Relaxed structures: Cmcm Nb2B3(010) on P-3m1 MgCl2(0001)

8 cells of Nb2B3(010) on 7 of MgCl2(0001), with [001] along [1-100]; the film is strained by +0.2% and −4.2% in the plane and +1.2% along its normal. The learned potential PET-MAD placed the film on the substrate, for up to three pairs of terminations. DFT then relaxed up to 6 Å on each side of the interface, with the rest of the substrate held and the rest of the film rigid, and the same atoms of each slab alone.

The interface (96 B, 56 Cl, 28 Mg and 64 Nb atoms), relaxed in r2SCAN+rVV10:
244
Lattice="0 6.261 0 -12.6517 -3.1305 0 0 0 56" pbc="T T F"
Cl -10.848 -2.091 7.493
Cl -9.04 1.04 7.493
Cl -5.426 1.04 7.493
Cl -1.811 1.04 7.493
Cl -7.233 4.17 7.493
Cl -3.618 4.17 7.493
Cl -0.004 4.17 7.493
Mg -10.851 -0.005 8.871
Mg -7.236 -0.005 8.871
Mg -3.621 -0.005 8.871
Mg -9.043 3.126 8.871
Mg -5.429 3.126 8.871
Mg -1.814 3.126 8.871
Mg -0.006 6.256 8.871
Cl -9.042 -1.048 10.236
Cl -5.427 -1.048 10.236
Cl -10.849 2.082 10.236
Cl -7.234 2.082 10.236
Cl -3.62 2.082 10.236
Cl -0.005 2.082 10.236
Cl -1.812 5.213 10.236
Cl -10.844 -2.087 13.329
Cl -9.037 1.043 13.329
Cl -5.422 1.043 13.329
Cl -1.807 1.044 13.329
Cl -7.229 4.174 13.329
Cl -3.615 4.174 13.329
Cl 0 4.174 13.329
Mg -10.844 0 14.695
Mg -7.229 0 14.695
Mg -3.615 0 14.695
Mg 0 0 14.695
Mg -9.037 3.13 14.695
Mg -5.422 3.131 14.695
Mg -1.807 3.131 14.695
Cl -9.037 -1.044 16.061
Cl -5.422 -1.044 16.061
Cl -10.844 2.087 16.061
Cl -7.229 2.087 16.061
Cl -3.615 2.087 16.061
Cl 0 2.087 16.061
Cl -1.807 5.217 16.061
Cl -10.844 -2.087 19.174
Cl -9.037 1.043 19.174
Cl -5.422 1.043 19.174
Cl -1.807 1.044 19.174
Cl -7.229 4.174 19.174
Cl -3.615 4.174 19.174
Cl 0 4.174 19.174
Mg -10.844 0 20.54
Mg -7.229 0 20.54
Mg -3.615 0 20.54
Mg 0 0 20.54
Mg -9.037 3.13 20.54
Mg -5.422 3.131 20.54
Mg -1.807 3.131 20.54
Cl -9.037 -1.044 21.906
Cl -5.422 -1.044 21.906
Cl -10.844 2.087 21.906
Cl -7.229 2.087 21.906
Cl -3.615 2.087 21.906
Cl 0 2.087 21.906
Cl -1.807 5.217 21.906
Cl -10.86 -2.081 25.118
Cl -12.627 1.05 25.122
Cl -9.015 1.04 25.122
Cl -5.415 1.041 25.126
Cl -1.819 1.042 25.124
Cl -7.239 4.194 25.134
Cl -3.597 4.195 25.139
Mg -12.641 -3.125 26.495
Mg -10.845 0.005 26.496
Mg -7.227 0.012 26.518
Mg -3.607 0.012 26.522
Mg -9.033 3.133 26.485
Mg -5.418 3.14 26.474
Mg -1.801 3.133 26.49
Cl -9.099 -1.058 27.887
Cl -5.424 -1.058 27.895
Cl -10.778 2.079 27.889
Cl -7.202 2.1 27.874
Cl -3.629 2.102 27.874
Cl -0.053 2.08 27.889
Cl -1.739 5.204 27.892
Nb -3.799 2.059 30.649
Nb -10.108 -1.067 30.683
Nb -6.956 -1.069 30.71
Nb -10.154 2.054 30.66
Nb -6.976 2.056 30.65
Nb -0.621 2.063 30.658
Nb -3.814 5.189 30.712
Nb -0.663 5.186 30.686
B -11.712 -2.637 31.382
B -11.712 0.493 31.389
B -8.549 0.498 31.389
B -5.385 0.499 31.391
B -2.223 0.498 31.384
B -8.549 3.62 31.383
B -5.387 3.618 31.39
B -2.225 3.62 31.388
B -11.71 -1.072 32.306
B -8.55 -1.072 32.321
B -5.386 -1.072 32.333
B -11.714 2.059 32.308
B -8.553 2.059 32.3
B -5.386 2.058 32.301
B -2.221 2.058 32.3
B -2.223 5.189 32.322
Nb -10.132 0.493 33.264
Nb -6.969 0.494 33.266
Nb -3.803 0.495 33.265
Nb -0.64 0.494 33.262
Nb -10.132 3.623 33.262
Nb -6.97 3.622 33.265
Nb -3.804 3.622 33.265
Nb -0.641 3.624 33.264
B -11.713 -1.072 34.174
B -8.552 -1.072 34.175
B -5.387 -1.072 34.177
B -11.712 2.059 34.174
B -8.55 2.058 34.175
B -5.386 2.059 34.176
B -2.223 2.058 34.175
B -2.221 5.189 34.175
B -11.712 -2.637 35.071
B -11.712 0.493 35.072
B -8.551 0.494 35.072
B -5.386 0.495 35.073
B -2.222 0.494 35.072
B -8.551 3.623 35.072
B -5.387 3.622 35.073
B -2.222 3.623 35.072
Nb -10.13 -1.072 35.988
Nb -6.968 -1.072 35.988
Nb -10.13 2.059 35.988
Nb -6.968 2.059 35.988
Nb -3.805 2.059 35.988
Nb -0.642 2.059 35.988
Nb -3.805 5.189 35.988
Nb -0.642 5.189 35.988
B -11.713 -2.638 36.902
B -11.713 0.493 36.902
B -8.55 0.493 36.902
B -5.387 0.493 36.902
B -2.224 0.493 36.902
B -8.55 3.623 36.902
B -5.387 3.623 36.902
B -2.224 3.623 36.902
B -11.714 -1.072 37.873
B -8.552 -1.072 37.873
B -5.389 -1.072 37.873
B -11.714 2.058 37.873
B -8.552 2.058 37.873
B -5.389 2.058 37.873
B -2.226 2.058 37.873
B -2.226 5.189 37.873
Nb -10.133 0.493 38.619
Nb -6.97 0.493 38.619
Nb -3.807 0.493 38.619
Nb -0.644 0.493 38.619
Nb -10.133 3.623 38.619
Nb -6.97 3.623 38.619
Nb -3.807 3.623 38.619
Nb -0.644 3.623 38.619
Nb -11.715 -1.073 40.485
Nb -8.552 -1.073 40.485
Nb -5.389 -1.073 40.485
Nb -11.715 2.058 40.485
Nb -8.552 2.058 40.485
Nb -5.389 2.058 40.485
Nb -2.226 2.058 40.485
Nb -2.226 5.188 40.485
B -10.133 0.492 41.231
B -6.97 0.492 41.231
B -3.807 0.492 41.231
B -0.644 0.492 41.231
B -10.133 3.622 41.231
B -6.97 3.623 41.231
B -3.807 3.622 41.231
B -0.644 3.623 41.231
B -10.132 -1.072 42.201
B -6.969 -1.072 42.201
B -10.132 2.058 42.201
B -6.969 2.058 42.201
B -3.806 2.058 42.201
B -0.643 2.058 42.201
B -3.806 5.189 42.201
B -0.643 5.189 42.201
Nb -11.712 -2.637 43.114
Nb -11.712 0.493 43.114
Nb -8.549 0.493 43.114
Nb -5.386 0.493 43.114
Nb -2.223 0.493 43.114
Nb -8.549 3.624 43.114
Nb -5.386 3.624 43.114
Nb -2.223 3.624 43.114
B -10.132 -1.074 44.005
B -6.968 -1.074 44.005
B -10.132 2.057 44.005
B -6.968 2.057 44.005
B -3.806 2.057 44.005
B -0.643 2.057 44.005
B -3.806 5.187 44.005
B -0.643 5.187 44.005
B -10.131 0.492 44.909
B -6.968 0.492 44.909
B -3.805 0.492 44.909
B -0.643 0.492 44.909
B -10.131 3.622 44.909
B -6.968 3.622 44.909
B -3.805 3.622 44.909
B -0.643 3.622 44.909
Nb -11.712 -1.074 45.8
Nb -8.549 -1.074 45.8
Nb -5.386 -1.074 45.8
Nb -11.712 2.057 45.8
Nb -8.549 2.057 45.8
Nb -5.386 2.057 45.8
Nb -2.223 2.057 45.8
Nb -2.223 5.187 45.8
B -10.131 0.491 46.72
B -6.968 0.491 46.72
B -3.805 0.491 46.72
B -0.642 0.491 46.72
B -10.131 3.622 46.72
B -6.968 3.622 46.72
B -3.805 3.622 46.72
B -0.642 3.622 46.72
B -10.133 -1.077 47.673
B -6.97 -1.077 47.673
B -10.133 2.054 47.673
B -6.97 2.054 47.673
B -3.807 2.054 47.673
B -0.644 2.054 47.673
B -3.807 5.184 47.673
B -0.644 5.184 47.673
Nb -11.713 -2.64 48.39
Nb -11.713 0.49 48.39
Nb -8.55 0.49 48.39
Nb -5.387 0.49 48.39
Nb -2.224 0.491 48.39
Nb -8.55 3.621 48.39
Nb -5.387 3.621 48.39
Nb -2.224 3.621 48.39

The strained slab of Cmcm Nb2B3(010) alone (96 B and 64 Nb atoms), relaxed in r2SCAN+rVV10:
160
Lattice="0 6.261 0 -12.6517 -3.1305 0 0 0 30.72" pbc="T T F"
Nb -10.132 -1.067 6.469
Nb -6.969 -1.066 6.469
Nb -10.132 2.065 6.469
Nb -6.97 2.063 6.469
Nb -3.806 2.064 6.469
Nb -0.643 2.064 6.469
Nb -3.807 5.194 6.469
Nb -0.643 5.195 6.469
B -11.714 -2.631 7.2
B -11.714 0.499 7.2
B -8.551 0.499 7.2
B -5.388 0.499 7.2
B -2.225 0.499 7.2
B -8.551 3.629 7.2
B -5.388 3.629 7.2
B -2.225 3.629 7.2
B -11.714 -1.066 8.113
B -8.551 -1.066 8.113
B -5.388 -1.066 8.113
B -11.714 2.064 8.113
B -8.551 2.064 8.113
B -5.388 2.064 8.113
B -2.225 2.064 8.113
B -2.225 5.195 8.113
Nb -10.132 0.499 9.076
Nb -6.969 0.499 9.076
Nb -3.807 0.499 9.076
Nb -0.644 0.499 9.076
Nb -10.132 3.63 9.076
Nb -6.969 3.63 9.076
Nb -3.807 3.63 9.076
Nb -0.644 3.63 9.076
B -11.714 -1.066 9.981
B -8.551 -1.066 9.981
B -5.388 -1.066 9.981
B -11.714 2.064 9.981
B -8.551 2.064 9.981
B -5.388 2.064 9.981
B -2.225 2.064 9.981
B -2.225 5.195 9.981
B -11.714 -2.631 10.88
B -11.714 0.499 10.88
B -8.551 0.499 10.88
B -5.388 0.499 10.88
B -2.225 0.499 10.88
B -8.551 3.63 10.88
B -5.388 3.63 10.88
B -2.225 3.63 10.88
Nb -10.132 -1.066 11.796
Nb -6.969 -1.066 11.796
Nb -10.132 2.064 11.796
Nb -6.969 2.064 11.796
Nb -3.806 2.064 11.796
Nb -0.643 2.064 11.796
Nb -3.806 5.195 11.796
Nb -0.643 5.195 11.796
B -11.715 -2.632 12.71
B -11.715 0.499 12.71
B -8.552 0.499 12.71
B -5.389 0.499 12.71
B -2.226 0.499 12.71
B -8.552 3.629 12.71
B -5.389 3.629 12.71
B -2.226 3.629 12.71
B -11.716 -1.067 13.682
B -8.553 -1.067 13.682
B -5.39 -1.067 13.682
B -11.716 2.064 13.682
B -8.553 2.064 13.682
B -5.39 2.064 13.682
B -2.227 2.064 13.682
B -2.227 5.194 13.682
Nb -10.134 0.498 14.427
Nb -6.972 0.499 14.427
Nb -3.809 0.498 14.427
Nb -0.646 0.498 14.427
Nb -10.134 3.629 14.427
Nb -6.972 3.629 14.427
Nb -3.809 3.629 14.427
Nb -0.646 3.629 14.427
Nb -11.717 -1.067 16.294
Nb -8.554 -1.067 16.294
Nb -5.391 -1.067 16.294
Nb -11.717 2.064 16.294
Nb -8.554 2.064 16.294
Nb -5.391 2.064 16.294
Nb -2.228 2.064 16.294
Nb -2.228 5.194 16.294
B -10.135 0.498 17.039
B -6.972 0.498 17.039
B -3.809 0.498 17.039
B -0.646 0.498 17.039
B -10.135 3.628 17.039
B -6.972 3.628 17.039
B -3.809 3.628 17.039
B -0.646 3.628 17.039
B -10.133 -1.066 18.01
B -6.971 -1.066 18.01
B -10.133 2.064 18.01
B -6.971 2.064 18.01
B -3.808 2.064 18.01
B -0.645 2.064 18.01
B -3.808 5.195 18.01
B -0.645 5.195 18.01
Nb -11.714 -2.632 18.923
Nb -11.714 0.499 18.923
Nb -8.551 0.499 18.923
Nb -5.388 0.499 18.923
Nb -2.225 0.499 18.923
Nb -8.551 3.629 18.923
Nb -5.388 3.629 18.923
Nb -2.225 3.629 18.923
B -10.133 -1.068 19.814
B -6.97 -1.068 19.814
B -10.133 2.062 19.814
B -6.97 2.062 19.814
B -3.807 2.062 19.814
B -0.644 2.062 19.814
B -3.807 5.193 19.814
B -0.644 5.193 19.814
B -10.133 0.497 20.718
B -6.97 0.497 20.718
B -3.807 0.497 20.718
B -0.644 0.497 20.718
B -10.133 3.628 20.718
B -6.97 3.628 20.718
B -3.807 3.628 20.718
B -0.644 3.628 20.718
Nb -11.713 -1.068 21.609
Nb -8.55 -1.068 21.609
Nb -5.387 -1.068 21.609
Nb -11.713 2.063 21.609
Nb -8.55 2.063 21.609
Nb -5.387 2.063 21.609
Nb -2.224 2.063 21.609
Nb -2.224 5.193 21.609
B -10.132 0.497 22.529
B -6.969 0.497 22.529
B -3.806 0.497 22.529
B -0.643 0.497 22.529
B -10.132 3.627 22.529
B -6.969 3.627 22.529
B -3.806 3.627 22.529
B -0.643 3.627 22.529
B -10.134 -1.071 23.481
B -6.971 -1.071 23.481
B -10.134 2.059 23.481
B -6.971 2.059 23.481
B -3.808 2.059 23.481
B -0.645 2.059 23.481
B -3.808 5.19 23.481
B -0.645 5.19 23.481
Nb -11.714 -2.634 24.199
Nb -11.714 0.496 24.199
Nb -8.552 0.496 24.199
Nb -5.388 0.496 24.199
Nb -2.226 0.496 24.199
Nb -8.552 3.627 24.199
Nb -5.388 3.627 24.199
Nb -2.226 3.627 24.199
